Relaxed surfaces of PdBiTe (P213)

Miller indices refer to the conventional cell with roughly a = 6.7 Å. A slab's termination, or an adsorbate's site, needn't be the most stable one. Unless it was free, the lattice is the bulk crystal's, which may come from another functional.

A (100) slab (8 Bi, 8 Pd and 8 Te atoms), relaxed in RPBE:
24
Lattice="6.8266 0 0 0 6.8266 0 0 0 26.4902" pbc="T T F"
Bi 2.298 1.205 7.339
Te 0.843 4.455 7.284
Pd 6.769 0.068 8.271
Pd 3.217 3.591 8.393
Te 4.171 6.126 8.826
Bi 5.901 2.659 8.922
Te 2.503 2.372 10.739
Bi 0.906 5.75 10.674
Pd 3.447 6.694 11.507
Pd 0.012 3.215 11.581
Te 5.976 0.688 12.405
Bi 4.278 4.136 12.415
Bi 2.548 0.722 14.075
Te 0.85 4.101 14.085
Pd 6.814 6.629 14.909
Pd 3.38 3.28 14.983
Bi 5.92 2.337 15.817
Te 4.323 5.786 15.751
Bi 0.926 6.073 17.568
Te 2.656 2.713 17.664
Pd 3.61 0.178 18.097
Pd 0.057 3.481 18.219
Te 5.983 1.041 19.206
Bi 4.528 4.619 19.151

A (100) slab with O added as an adsorbate (8 Bi, 1 O, 8 Pd and 8 Te atoms), relaxed in RPBE with the first 18 atoms held:
25
Lattice="6.8266 0 0 0 6.8266 0 0 0 26.4902" pbc="T T F"
Te 0.843 4.455 6.034
Bi 2.298 1.205 6.089
Pd 6.769 0.068 7.021
Pd 3.217 3.591 7.143
Te 4.171 6.126 7.576
Bi 5.901 2.659 7.672
Bi 0.906 5.75 9.424
Te 2.503 2.372 9.489
Pd 0.012 3.215 10.331
Pd 3.447 6.694 10.257
Te 5.976 0.688 11.155
Bi 4.278 4.136 11.165
Bi 2.548 0.722 12.825
Te 0.85 4.101 12.835
Pd 3.38 3.28 13.733
Pd 6.814 6.629 13.659
Te 4.323 5.786 14.501
Bi 5.92 2.337 14.567
Te 2.646 2.746 16.331
Bi 1.082 6.361 16.293
Pd 3.887 0.33 16.774
Pd 0.211 2.001 17.138
O 6.727 4.766 17.31
Bi 4.933 5.124 18.339
Te 5.252 1.165 18.943

A (100) slab with O added as an adsorbate (8 Bi, 1 O, 8 Pd and 8 Te atoms), relaxed in RPBE with the first 18 atoms held:
25
Lattice="6.8266 0 0 0 6.8266 0 0 0 26.4902" pbc="T T F"
Te 0.843 4.455 6.034
Bi 2.298 1.205 6.089
Pd 6.769 0.068 7.021
Pd 3.217 3.591 7.143
Te 4.171 6.126 7.576
Bi 5.901 2.659 7.672
Bi 0.906 5.75 9.424
Te 2.503 2.372 9.489
Pd 0.012 3.215 10.331
Pd 3.447 6.694 10.257
Te 5.976 0.688 11.155
Bi 4.278 4.136 11.165
Bi 2.548 0.722 12.825
Te 0.85 4.101 12.835
Pd 3.38 3.28 13.733
Pd 6.814 6.629 13.659
Te 4.323 5.786 14.501
Bi 5.92 2.337 14.567
Bi 1.009 5.893 16.28
Te 2.593 2.674 16.444
Pd 3.603 0.153 16.827
Pd 6.806 3.381 16.994
Bi 4.43 4.579 17.913
O 0.094 6.668 18.128
Te 5.584 1.307 18.202

A (100) slab (8 Bi, 8 Pd and 8 Te atoms), relaxed in RPBE with the first 18 atoms held:
24
Lattice="6.8266 0 0 0 6.8266 0 0 0 26.4902" pbc="T T F"
Te 0.843 4.455 6.034
Bi 2.298 1.205 6.089
Pd 6.769 0.068 7.021
Pd 3.217 3.591 7.143
Te 4.171 6.126 7.576
Bi 5.901 2.659 7.672
Bi 0.906 5.75 9.424
Te 2.503 2.372 9.489
Pd 0.012 3.215 10.331
Pd 3.447 6.694 10.257
Te 5.976 0.688 11.155
Bi 4.278 4.136 11.165
Bi 2.548 0.722 12.825
Te 0.85 4.101 12.835
Pd 3.38 3.28 13.733
Pd 6.814 6.629 13.659
Te 4.323 5.786 14.501
Bi 5.92 2.337 14.567
Bi 0.945 6.297 16.303
Te 2.663 2.75 16.353
Pd 3.723 0.238 16.791
Pd 0.226 2.073 17.104
Bi 5.252 4.944 17.858
Te 5.365 0.932 18.8

A (100) slab with OH added as an adsorbate (8 Bi, 1 H, 1 O, 8 Pd and 8 Te atoms), relaxed in RPBE with the first 18 atoms held:
26
Lattice="6.8266 0 0 0 6.8266 0 0 0 26.4902" pbc="T T F"
Te 0.843 4.455 6.034
Bi 2.298 1.205 6.089
Pd 6.769 0.068 7.021
Pd 3.217 3.591 7.143
Te 4.171 6.126 7.576
Bi 5.901 2.659 7.672
Bi 0.906 5.75 9.424
Te 2.503 2.372 9.489
Pd 0.012 3.215 10.331
Pd 3.447 6.694 10.257
Te 5.976 0.688 11.155
Bi 4.278 4.136 11.165
Bi 2.548 0.722 12.825
Te 0.85 4.101 12.835
Pd 3.38 3.28 13.733
Pd 6.814 6.629 13.659
Te 4.323 5.786 14.501
Bi 5.92 2.337 14.567
Bi 0.893 6.036 16.321
Te 2.557 2.651 16.392
Pd 3.487 0.191 16.909
Pd 0.026 3.417 17.028
Te 5.909 1.015 17.932
Bi 4.464 4.586 17.878
O 4.03 4.213 19.939
H 4.545 3.456 20.269
